Relaxed crystal structures

Na2AlF5 (Cmcm), relaxed in r2SCAN:
{"group": "Cmcm", "cell": {"a": 3.708, "b": 11.28, "c": 10.328}, "sites": [["Na", "8f", 0, 0.1369, 0.0649], ["Al", "4c", 0, 0.8425, 0.25], ["F", "4c", 0, 0.3313, 0.25], ["F", "8f", 0, 0.048, 0.6276], ["F", "8f", 0, 0.2699, 0.6234]]}

Nd2O2(CO3) (Cmcm), relaxed in r2SCAN:
{"group": "Cmcm", "cell": {"a": 3.928, "b": 7.062, "c": 15.689}, "sites": [["Nd", "8f", 0, 0.1646, 0.095], ["C", "4c", 0, 0.428, 0.25], ["O", "4c", 0, 0.2479, 0.25], ["O", "8f", 0, 0.1644, 0.5579], ["O", "8f", 0, 0.4854, 0.6776]]}

Dy2O2(CO3) (Cmcm), relaxed in r2SCAN:
{"group": "Cmcm", "cell": {"a": 3.758, "b": 6.811, "c": 15.049}, "sites": [["Dy", "8f", 0, 0.165, 0.0934], ["C", "4c", 0, 0.4274, 0.25], ["O", "4c", 0, 0.2414, 0.25], ["O", "8f", 0, 0.1634, 0.5577], ["O", "8f", 0, 0.4841, 0.6743]]}

Li3RhH4 (Cmcm), relaxed in r2SCAN:
{"group": "Cmcm", "cell": {"a": 3.743, "b": 8.901, "c": 8.793}, "sites": [["Li", "4c", 0, 0.0099, 0.25], ["Li", "8f", 0, 0.3373, 0.0699], ["Rh", "4c", 0, 0.7015, 0.25], ["H", "8f", 0, 0.1691, 0.6132], ["H", "8f", 0, 0.4362, 0.6232]]}
